Relaxed structures from a DFT study of these cases:
- a Ga dangling bond (backed by three As) with added OH near the interface of Al2O3 on In0.5Ga0.5As(110)
- a Ga dangling bond (backed by three As) near the interface of Al2O3 on In0.5Ga0.5As(110)

They can include metastable forms and reference structures, such as a clean host or a free molecule. Learned potentials proposed many of the starting structures, and made any amorphous part.

A periodic cell (Al60As54Ga30H4In24O91), relaxed in r2SCAN:
263
Lattice="11.849 0 0 0 12.4576 0 0.4713 -0.3127 30.4117" pbc="T T T"
As 1.569 8.577 0.065
Ga 3.159 10.457 0.146
As 7.402 8.358 0.159
Ga 3.413 2.513 0.324
Ga 3.077 6.663 0.305
As 7.816 4.193 0.433
Ga 9.092 1.943 0.639
Ga 8.899 6.521 0.638
Ga 8.999 10.082 0.72
As 7.762 12.34 0.765
H 8.578 12.358 2.043
In 0.465 0.13 2.071
In 0.44 4.317 2.118
As 4.456 10.44 2.339
As 10.688 2.194 2.448
As 10.555 6.326 2.441
As 4.527 6.381 2.374
In 0.32 8.425 2.364
In 6.138 8.433 2.441
As 4.58 2.29 2.487
In 6.187 4.342 2.504
As 10.609 10.511 2.504
In 5.921 0.085 2.65
As 1.826 0.093 4.375
As 1.787 4.274 4.424
Ga 3.151 2.209 4.521
Ga 9.168 2.176 4.521
As 7.806 4.27 4.55
Ga 3.218 6.309 4.485
Ga 9.181 6.341 4.542
As 1.833 8.367 4.501
As 7.795 8.421 4.487
Ga 3.165 10.457 4.46
As 7.724 0.123 4.588
Ga 9.145 10.521 4.558
In 0.245 0.086 6.511
As 4.552 10.455 6.539
As 4.524 2.163 6.615
As 10.482 2.152 6.615
In 0.225 4.239 6.554
In 6.166 4.22 6.624
As 4.566 6.3 6.576
As 10.477 6.312 6.645
In 0.227 8.385 6.585
In 6.175 8.384 6.578
As 10.484 10.474 6.626
In 6.138 0.091 6.688
As 1.803 0.057 8.64
Ga 3.184 10.439 8.627
Ga 3.161 2.143 8.714
Ga 9.109 2.131 8.716
As 1.792 4.216 8.675
As 7.735 4.2 8.728
Ga 3.176 6.286 8.656
Ga 9.101 6.285 8.731
As 1.807 8.366 8.675
As 7.738 8.363 8.694
Ga 9.102 10.448 8.704
As 7.729 0.064 8.762
As 4.525 6.252 10.737
As 4.545 10.416 10.695
In 0.212 0.035 10.758
In 6.113 0.055 10.85
As 4.495 2.111 10.83
As 10.449 2.112 10.806
In 0.214 4.18 10.8
In 6.122 4.174 10.816
As 10.454 6.258 10.825
In 0.209 8.345 10.782
In 6.127 8.325 10.779
As 10.437 10.419 10.781
Ga 3.166 6.239 12.814
Ga 3.216 10.393 12.779
Ga 8.99 10.414 12.817
As 1.797 -0.024 12.864
Ga 9.056 2.092 12.896
As 1.81 4.158 12.9
As 7.674 4.17 12.94
Ga 9.067 6.238 12.913
As 1.812 8.326 12.856
As 7.675 8.293 12.901
As 7.657 0.051 12.963
Ga 3.161 2.065 12.963
In 11.903 -0.076 14.847
As 4.63 10.44 14.799
As 10.492 2.088 14.93
As 4.42 6.2 14.943
In 12.018 8.377 14.928
As 10.304 10.325 14.863
In 0.234 4.144 15.007
In 6.037 4.113 15.036
As 10.475 6.228 14.987
In 6.05 8.255 14.996
As 4.477 2.027 15.13
In 6.287 0.036 15.268
Ga 2.666 6.447 16.698
Ga 3.132 10.357 16.715
As 1.645 -0.1 16.92
As 7.909 3.893 16.939
Ga 8.923 10.275 16.937
Ga 2.816 2.023 17.035
Ga 9.015 6.074 16.99
As 1.491 8.526 17.127
Ga 9.55 1.853 17.239
As 7.546 8.096 17.186
As 1.508 4.257 17.319
As 7.823 0.008 17.44
H 4.125 10.508 17.935
H 7.094 4.033 18.205
O 10.267 9.93 18.347
O 3.592 6.57 18.376
O 10.807 2.76 18.453
O 9.94 5.5 18.896
O 3.367 1.392 18.95
O 10.411 0.414 19.12
Al 11.301 4.382 19.121
O 4.97 3.99 19.239
Al 2.06 0.08 19.314
Al 10.912 11.278 19.284
Al 3.765 5.206 19.455
Al 3.801 7.769 19.65
Al 6.962 8.383 19.692
O 5.091 8.963 19.668
O 0.739 11.11 19.745
Al 9.659 9.032 19.772
O 7.971 9.813 19.755
O 8.665 7.588 19.918
Al 11.123 1.754 19.991
Al 3.976 2.604 20.068
O 6.193 11.509 20.182
O 1.064 1.283 20.318
O 2.74 4.009 20.28
Al 8.933 5.95 20.285
O 3.139 11.188 20.282
O 2.22 8.282 20.392
Al 4.79 10.544 20.447
O 5.864 2.213 20.538
Al 6.186 3.929 20.538
O 0.668 5.605 20.464
O 7.291 5.298 20.618
O 4.447 6.422 20.612
Al 1.811 10.031 20.57
O 10.885 3.522 20.749
O 11.204 8.45 20.716
O 10.001 10.659 20.836
Al 6.223 0.596 20.931
Al 0.715 7.304 20.938
Al 8.014 11.124 20.853
O 7.969 0.446 21.202
O 6.618 7.873 21.485
Al 1.631 4.519 21.56
O 10.621 1.127 21.747
Al 5.84 6.253 21.726
O 3.474 2.077 21.757
Al 1.79 1.676 21.869
O 9.785 5.857 21.893
Al 11.105 9.863 22.043
O 5.395 4.425 22.059
O 5.119 0.323 22.228
O 1.116 9.885 22.196
O 4.909 10.12 22.224
Al 8.962 1.347 22.284
Al 10.178 4.125 22.259
O 7.668 10.395 22.488
O 1.074 3.104 22.575
O 8.694 3.095 22.631
O 0.511 7.004 22.744
Al 6.361 9.158 22.664
O 2.573 5.335 22.805
O 1.357 0.375 23.022
Al 10.567 7.068 23.043
Al 11.404 0.332 23.117
Al 4.687 1.92 23.124
O 5.121 6.532 23.3
O 10.371 8.794 23.259
O 10.965 11.153 23.371
Al 4.7 11.525 23.414
Al 4.268 4.917 23.512
O 8.876 0.361 23.754
O 6.439 1.943 23.82
O 11.068 4.292 23.752
Al 1.887 9.571 23.762
O 2.819 8.097 23.922
Al 1.886 6.533 23.959
Al 7.917 11.297 24.025
Al 7.546 3.304 24.115
O 4.161 3.289 24.235
O 3.134 10.799 24.215
O 6.012 8.694 24.323
O 6.222 11.655 24.345
O 4.026 0.687 24.357
O 11.102 1.472 24.423
Al 0.422 2.888 24.371
Al 2.262 0.391 24.589
O 10.001 6.605 24.638
Al 4.437 7.572 24.569
O 6.797 4.694 24.73
Al 10.679 9.956 24.688
O 1.93 2.059 25.044
O 3.541 5.945 24.994
O 0.65 9.595 24.992
O 8.797 10.17 25.035
Al 6.183 0.778 25.22
Al 9.453 1.223 25.272
Al 11.127 5.231 25.29
O 8.733 2.87 25.379
O 0.781 6.311 25.385
Al 3.602 2.455 25.828
O 11.999 3.758 25.907
O 7.785 0.401 25.99
Al 6.455 8.453 26.036
Al 3.193 10.768 26.082
O 1.91 12.006 26.107
O 7.399 6.929 26.161
Al 9.156 6.947 26.166
O 5.39 1.889 26.354
Al 6.719 5.232 26.369
O 4.752 8.11 26.357
O 10.724 10.291 26.457
O 4.733 11.292 26.499
Al 3.654 5.468 26.692
O 2.901 3.878 26.767
O 10.045 5.541 26.771
O 9.99 1.388 26.937
Al 0.63 9.906 26.879
Al 8.918 10.039 26.851
O 2.461 9.511 27.046
Al 1.06 6.759 27.119
O 7.045 9.761 27.061
Al 8.88 3 27.191
O 5.252 5.339 27.229
Al 1.246 3.628 27.311
O 9.357 8.301 27.278
O 3.297 1.253 27.429
O 2.747 6.805 27.411
O 7.603 4.232 27.552
O 12.031 8.2 27.587
Al 7.877 0.283 27.767
Al 1.755 0.37 27.826
Al 5.667 10.679 27.811
O 0.832 1.971 27.9
O 0.596 5.226 27.948
Al 3.73 8.284 27.939
Al 4.974 1.201 27.956
O 0.466 11.448 28.049
O 9.005 11.414 28.032
O 6.205 -0.147 28.317
Al 10.999 1.826 28.28
O 7.917 1.931 28.319
O 10.274 3.455 28.376
Al 10.733 5.152 28.356
Al 10.572 8.208 28.614
H 5.055 6.38 28.672
O 4.587 9.715 28.82
Al 10.684 11.451 28.777
Al 6.884 3.251 28.952
O 5.323 2.423 29.217
O 4.591 7.067 29.194
O 10.432 6.565 29.345
O 10.655 0.668 29.531
O 10.554 9.777 29.461
As 2.632 -0.004 30.278
As 2.405 4.106 30.309

A periodic cell (Al60As54Ga30H4In24O91), relaxed in r2SCAN:
263
Lattice="11.849 0 0 0 12.4576 0 0.4713 -0.3127 30.4117" pbc="T T T"
As 7.42 8.203 0.127
As 1.449 3.952 0.248
As 1.61 8.152 0.169
As 1.604 12.302 0.326
As 7.916 4.107 0.471
Ga 9.147 1.842 0.62
Ga 2.826 6.003 0.607
Ga 9.001 6.428 0.602
Ga 8.979 9.999 0.662
Ga 2.766 10.2 0.831
As 7.773 12.236 0.795
Ga 2.666 1.963 0.927
H 8.556 12.244 2.09
In 6.104 8.144 2.405
In 0.167 4.032 2.513
In 6.151 4.07 2.48
As 4.463 6.08 2.485
In 0.284 8.154 2.463
In 0.166 12.26 2.528
As 4.453 2.043 2.598
As 10.447 6.146 2.574
As 4.439 10.175 2.601
As 10.44 10.158 2.625
As 10.474 1.922 2.667
In 5.86 12.332 2.674
As 7.665 4.037 4.62
As 1.724 4.052 4.631
Ga 3.15 6.09 4.616
Ga 9.031 6.127 4.632
As 1.768 8.155 4.619
As 7.618 8.166 4.57
Ga 8.99 10.233 4.645
As 1.75 12.327 4.63
Ga 8.987 1.934 4.666
Ga 3.088 1.982 4.701
Ga 3.097 10.242 4.693
As 7.596 12.32 4.666
As 10.37 1.955 6.72
In 0.118 4.039 6.708
In 6.073 4.036 6.72
As 4.468 6.102 6.7
As 10.37 6.113 6.711
In 0.122 8.182 6.671
In 6.062 8.177 6.691
As 4.473 10.26 6.727
As 10.374 10.267 6.689
In 0.13 12.345 6.698
As 4.457 1.969 6.76
In 6.052 12.348 6.786
Ga 3.069 1.984 8.829
Ga 9.025 1.975 8.817
As 7.657 4.044 8.808
As 1.701 4.053 8.794
Ga 3.071 6.126 8.757
Ga 9.02 6.124 8.805
As 1.706 8.203 8.755
As 7.663 8.199 8.767
Ga 3.076 10.276 8.767
Ga 9.021 10.283 8.77
As 1.713 12.356 8.784
As 7.66 12.36 8.839
As 4.457 6.128 10.798
In 6.054 8.198 10.845
As 4.476 10.286 10.786
As 10.364 10.294 10.832
In 6.036 -0.07 10.911
In 11.972 -0.085 10.877
As 4.432 1.989 10.904
As 10.365 1.99 10.9
In 6.05 4.052 10.892
In 11.977 4.053 10.904
As 10.377 6.132 10.884
In 11.973 8.217 10.858
Ga 8.914 10.332 12.844
As 1.757 -0.11 12.931
Ga 3.113 6.147 12.866
As 1.757 8.23 12.9
As 7.612 8.211 12.945
Ga 3.154 10.299 12.856
As 7.585 -0.037 13.01
Ga 3.109 1.982 13.023
Ga 8.977 2.007 12.981
As 1.763 4.07 12.955
As 7.602 4.086 13.007
Ga 8.989 6.148 12.955
As 10.265 10.283 14.849
In 11.855 -0.119 14.88
In 11.933 8.308 14.93
As 4.563 10.385 14.865
As 10.444 2.034 14.988
In 12.029 4.09 15.039
As 4.382 6.157 14.974
As 10.415 6.16 14.989
In 5.997 8.213 15.037
In 6.007 4.076 15.131
As 4.447 1.995 15.158
In 6.221 -0.012 15.305
Ga 2.615 6.469 16.686
Ga 3.007 10.328 16.731
As 1.613 -0.063 16.934
Ga 8.906 10.278 16.91
Ga 2.797 2.062 17.034
As 7.913 3.83 16.988
Ga 8.987 6.032 16.999
As 1.37 8.498 17.132
As 7.554 8.082 17.164
Ga 9.613 1.755 17.338
As 1.492 4.285 17.302
As 7.796 -0.019 17.429
H 3.977 10.439 17.972
H 7.122 4.002 18.268
O 3.571 6.659 18.335
O 10.305 10.024 18.282
O 10.846 2.845 18.44
O 9.934 5.565 18.831
O 3.39 1.474 18.93
O 10.463 0.528 19.013
Al 11.322 4.481 19.078
O 4.961 4.09 19.154
Al 10.956 11.376 19.204
Al 2.098 0.164 19.306
Al 3.774 5.308 19.42
Al 3.839 7.869 19.587
Al 7.008 8.469 19.617
O 5.139 9.053 19.573
Al 9.709 9.142 19.722
O 8.012 9.905 19.684
O 0.765 11.209 19.728
O 8.733 7.696 19.848
Al 11.177 1.853 19.967
Al 4.007 2.713 20.023
O 6.235 11.614 20.094
O 2.723 4.095 20.193
Al 8.955 6.062 20.222
O 3.178 11.297 20.24
O 1.114 1.373 20.315
O 0.637 5.721 20.345
O 2.26 8.384 20.336
Al 4.837 10.637 20.333
O 5.914 2.316 20.413
Al 6.214 4.032 20.418
O 7.32 5.401 20.538
O 4.497 6.528 20.54
Al 1.859 10.127 20.528
O 10.895 3.63 20.717
O 11.261 8.588 20.65
Al 6.285 0.709 20.821
O 10.042 10.782 20.761
Al 8.057 11.221 20.776
Al 0.74 7.411 20.873
O 8.029 0.547 21.116
Al 1.587 4.634 21.437
O 6.67 7.962 21.387
Al 5.912 6.333 21.632
O 10.696 1.176 21.68
Al 1.855 1.841 21.841
O 3.537 2.251 21.751
O 9.771 5.987 21.838
O 5.398 4.516 21.928
Al 11.168 9.997 21.97
O 5.191 0.473 22.131
O 4.967 10.22 22.093
Al 9.041 1.388 22.231
Al 10.142 4.255 22.19
O 1.179 10.024 22.151
O 7.73 10.489 22.402
O 1.05 3.248 22.495
O 8.742 3.129 22.576
O 2.571 5.473 22.606
Al 6.416 9.26 22.557
O 0.517 7.088 22.669
Al 10.585 7.188 22.994
Al 11.518 0.455 23.081
O 1.463 0.643 23.11
Al 4.794 2.037 23.098
O 5.215 6.601 23.213
O 10.423 8.924 23.179
Al 4.213 5.09 23.349
O 11.04 11.287 23.304
Al 4.728 11.63 23.254
O 8.882 0.433 23.709
O 11.043 4.499 23.662
Al 1.987 9.712 23.704
O 2.856 8.207 23.784
O 6.443 2.007 23.935
Al 1.951 6.621 23.881
Al 7.924 11.379 23.96
Al 7.642 3.298 24.073
O 3.299 10.843 24.138
Al 12.123 3.091 24.239
O 4.312 3.499 24.161
O 6.137 8.765 24.196
O 6.229 11.709 24.209
O 4.083 0.804 24.262
O 11.071 1.606 24.326
Al 4.431 7.575 24.456
O 7.109 4.817 24.586
O 10.026 6.785 24.622
Al 10.727 10.074 24.603
Al 2.365 0.962 24.666
O 3.468 6.045 24.817
O 0.712 9.749 24.903
O 8.871 10.293 24.973
O 1.795 2.529 25.113
Al 9.452 1.251 25.239
Al 11.137 5.421 25.242
Al 5.989 0.677 25.317
O 0.834 6.426 25.323
O 8.8 2.904 25.361
O 11.798 3.87 25.839
Al 4.47 3.474 25.918
Al 6.528 8.56 25.892
Al 3.358 11.124 25.907
O 7.738 0.44 25.976
O 2.14 -0.063 26.065
Al 6.907 5.305 26.21
O 7.455 7.029 26.171
Al 9.226 7.075 26.191
O 4.829 8.146 26.154
O 5.255 1.946 26.445
O 10.789 10.333 26.394
O 4.943 11.608 26.364
O 5.249 4.972 26.634
Al 0.69 9.958 26.747
Al 1.392 3.428 26.763
O 10.16 5.707 26.78
O 2.565 9.788 26.78
Al 8.991 10.121 26.798
O 10.082 1.402 26.884
O 7.125 9.865 26.931
O 3.069 3.941 26.965
Al 1.26 6.775 27.044
Al 9.018 3.087 27.138
O 9.457 8.399 27.313
O 7.725 4.354 27.49
O 2.962 6.994 27.534
O 12.224 8.26 27.528
Al 3.743 8.635 27.488
Al 3.833 5.432 27.605
Al 7.968 0.361 27.735
Al 5.768 10.809 27.72
Al 1.829 0.358 27.84
O 0.952 1.955 27.754
O 0.844 5.226 27.81
O 0.568 11.47 27.94
O 9.1 11.471 28.009
Al 5.025 1.306 28.154
Al 11.115 1.883 28.217
O 8.066 2.018 28.263
O 10.401 3.519 28.314
Al 10.995 5.185 28.273
O 6.322 -0.057 28.363
O 3.441 0.688 28.354
O 4.742 9.636 28.48
Al 10.749 8.23 28.582
Al 10.785 11.476 28.748
Al 7.073 3.346 28.901
O 5.462 2.756 29.053
O 4.342 5.28 29.301
O 10.622 6.571 29.328
H 4.658 4.345 29.402
O 10.748 0.714 29.485
O 10.656 9.797 29.463

A periodic cell (Al60As54Ga30H4In24O91), relaxed in r2SCAN:
263
Lattice="11.849 0 0 0 12.4576 0 0.4713 -0.3127 30.4117" pbc="T T T"
As 7.404 8.198 0.144
As 1.567 4.051 0.179
As 1.614 8.219 0.186
As 1.642 12.392 0.311
As 7.895 4.105 0.451
Ga 9.142 1.845 0.608
Ga 2.882 6.106 0.644
Ga 8.987 6.416 0.596
Ga 8.97 10.005 0.655
Ga 2.766 10.273 0.824
As 7.769 12.243 0.794
Ga 2.769 2.051 0.869
H 8.567 12.252 2.08
In 0.215 4.084 2.43
In 6.117 8.197 2.438
In 6.17 4.102 2.481
As 4.497 6.127 2.519
In 0.278 8.197 2.465
In 0.19 12.307 2.502
As 10.504 1.974 2.63
As 4.479 2.084 2.611
As 10.456 6.172 2.554
As 4.441 10.223 2.598
As 10.443 10.204 2.611
In 5.875 12.369 2.682
Ga 9.02 1.985 4.647
As 1.726 4.088 4.597
As 7.684 4.077 4.62
Ga 3.15 6.127 4.627
Ga 9.053 6.158 4.626
As 1.771 8.193 4.617
As 7.649 8.209 4.579
Ga 9.011 10.283 4.643
As 1.755 12.364 4.622
Ga 3.093 2.019 4.694
Ga 3.103 10.28 4.689
As 7.621 12.371 4.662
As 10.386 1.994 6.712
In 0.133 4.076 6.687
In 6.084 4.07 6.716
As 4.48 6.138 6.7
As 10.384 6.149 6.709
In 0.134 8.22 6.674
In 6.075 8.213 6.689
As 4.487 10.298 6.718
As 10.389 10.306 6.689
In 0.143 12.384 6.696
In 6.067 -0.068 6.778
As 4.464 2.006 6.753
As 1.727 -0.068 8.781
As 7.67 -0.064 8.834
Ga 3.081 2.017 8.826
Ga 9.036 2.009 8.809
As 1.712 4.085 8.78
As 7.667 4.077 8.805
Ga 3.083 6.158 8.757
Ga 9.031 6.156 8.802
As 1.72 8.237 8.755
As 7.674 8.232 8.765
Ga 3.091 10.31 8.761
Ga 9.031 10.316 8.768
As 4.467 6.155 10.798
In 6.064 8.225 10.844
As 4.488 10.314 10.782
As 10.374 10.322 10.83
In 11.983 -0.057 10.873
In 6.046 -0.042 10.909
As 4.442 2.018 10.903
As 10.376 2.018 10.893
In 6.061 4.08 10.892
In 11.989 4.08 10.892
As 10.389 6.159 10.881
In 11.984 8.246 10.858
Ga 8.925 10.352 12.843
As 1.763 -0.089 12.929
As 1.769 4.089 12.949
Ga 3.12 6.167 12.865
As 7.623 8.231 12.943
As 1.766 8.252 12.901
Ga 3.162 10.32 12.85
As 7.597 -0.015 13.006
Ga 3.117 2.003 13.022
Ga 8.988 2.028 12.975
As 7.615 4.108 13.005
Ga 9.003 6.171 12.956
In 11.86 -0.108 14.88
In 11.949 8.327 14.94
As 10.271 10.293 14.852
As 4.579 10.4 14.853
As 10.449 2.045 14.986
In 12.035 4.1 15.033
As 4.389 6.168 14.973
As 10.428 6.176 14.993
In 6.004 8.223 15.032
In 6.013 4.086 15.125
As 4.452 2.006 15.159
In 6.232 0.002 15.301
Ga 2.621 6.469 16.687
Ga 3.038 10.348 16.73
As 1.618 -0.062 16.932
Ga 8.903 10.276 16.911
Ga 2.798 2.062 17.038
As 7.915 3.831 16.985
Ga 8.991 6.031 16.998
As 1.403 8.516 17.135
As 7.554 8.079 17.162
Ga 9.614 1.755 17.337
As 1.492 4.286 17.299
As 7.797 -0.019 17.431
H 4.023 10.487 17.958
H 7.118 4.009 18.26
O 3.569 6.638 18.34
O 10.296 10.01 18.284
O 10.851 2.833 18.444
O 9.93 5.551 18.836
O 3.385 1.457 18.936
O 10.459 0.515 19.018
Al 11.319 4.471 19.085
O 4.955 4.069 19.161
Al 10.945 11.361 19.21
Al 2.091 0.148 19.309
Al 3.765 5.285 19.423
Al 3.83 7.845 19.596
Al 6.997 8.45 19.619
O 5.127 9.031 19.572
Al 9.698 9.123 19.721
O 8.001 9.886 19.684
O 0.756 11.193 19.727
O 8.722 7.677 19.852
Al 11.173 1.838 19.972
Al 4.001 2.693 20.031
O 6.226 11.595 20.096
O 2.712 4.071 20.193
Al 8.945 6.042 20.226
O 3.166 11.274 20.236
O 1.11 1.355 20.322
O 0.626 5.698 20.341
O 2.249 8.36 20.34
Al 4.826 10.618 20.329
O 5.908 2.294 20.417
Al 6.207 4.009 20.427
O 7.311 5.378 20.544
O 4.485 6.503 20.549
Al 1.846 10.105 20.524
O 11.251 8.568 20.646
O 10.891 3.611 20.723
Al 6.273 0.687 20.831
O 10.031 10.763 20.762
Al 8.045 11.2 20.779
Al 0.728 7.389 20.873
O 8.019 0.524 21.123
Al 1.576 4.611 21.438
O 6.656 7.94 21.388
Al 5.901 6.309 21.639
O 10.69 1.158 21.686
Al 1.848 1.824 21.848
O 3.53 2.239 21.762
O 9.761 5.962 21.841
O 5.389 4.488 21.936
Al 11.158 9.976 21.97
O 5.173 0.454 22.135
O 1.167 10.003 22.149
O 4.956 10.2 22.091
Al 9.034 1.365 22.235
Al 10.132 4.23 22.195
O 7.719 10.468 22.402
O 1.044 3.23 22.506
O 8.733 3.105 22.582
O 2.562 5.45 22.602
Al 6.403 9.24 22.557
O 0.502 7.061 22.666
Al 10.573 7.165 22.996
Al 11.512 0.435 23.089
O 1.456 0.633 23.121
Al 4.783 2.018 23.11
O 5.206 6.571 23.221
O 10.411 8.902 23.176
O 11.033 11.266 23.305
Al 4.714 11.606 23.256
Al 4.2 5.062 23.358
O 8.876 0.412 23.714
O 11.029 4.468 23.67
Al 1.975 9.688 23.703
O 2.839 8.181 23.781
O 6.434 1.983 23.937
Al 1.934 6.593 23.878
Al 7.913 11.359 23.961
Al 7.633 3.271 24.08
O 3.287 10.817 24.137
O 4.304 3.479 24.186
O 6.124 8.74 24.193
O 6.218 11.689 24.206
O 4.071 0.781 24.27
O 11.07 1.585 24.338
Al 12.123 3.07 24.255
Al 4.41 7.544 24.455
O 7.104 4.791 24.591
O 10.009 6.76 24.622
Al 10.715 10.05 24.6
Al 2.355 0.955 24.677
O 3.447 6.016 24.813
O 0.698 9.717 24.9
O 8.861 10.27 24.969
O 1.807 2.529 25.14
Al 9.445 1.229 25.244
Al 11.113 5.388 25.244
Al 5.977 0.656 25.315
O 0.809 6.394 25.316
O 8.786 2.878 25.375
O 11.789 3.846 25.85
Al 6.51 8.521 25.885
Al 3.336 11.108 25.908
O 7.724 0.414 25.977
Al 4.441 3.453 25.951
O 2.102 -0.092 26.052
Al 6.897 5.265 26.216
O 7.436 6.993 26.18
Al 9.206 7.047 26.188
O 4.812 8.109 26.151
O 10.776 10.303 26.391
O 4.93 11.567 26.357
O 5.234 1.916 26.45
O 5.237 4.954 26.65
Al 0.674 9.929 26.743
Al 1.382 3.433 26.799
O 10.124 5.67 26.777
O 2.547 9.767 26.778
Al 8.977 10.091 26.791
O 10.071 1.368 26.887
O 7.115 9.822 26.921
O 3.067 3.943 27.043
Al 1.235 6.743 27.032
Al 8.985 3.051 27.158
O 9.441 8.37 27.31
O 7.679 4.301 27.508
O 2.927 6.966 27.507
O 12.205 8.23 27.524
Al 3.714 8.602 27.477
Al 7.949 0.32 27.738
Al 3.861 5.436 27.66
Al 5.755 10.754 27.706
Al 1.801 0.325 27.834
O 0.944 1.938 27.768
O 0.809 5.202 27.809
O 0.549 11.437 27.943
O 9.087 11.436 28.005
Al 5.009 1.219 28.146
Al 11.102 1.857 28.213
O 3.427 0.594 28.311
O 8.056 1.972 28.282
O 10.38 3.49 28.321
Al 10.961 5.16 28.271
O 6.316 -0.13 28.357
O 4.734 9.578 28.472
Al 10.733 8.208 28.577
Al 10.767 11.453 28.742
Al 7.005 3.271 28.916
O 5.448 2.596 29.103
O 4.512 5.668 29.32
O 10.598 6.551 29.324
H 5.319 6.187 29.434
O 10.738 0.69 29.483
O 10.641 9.774 29.46
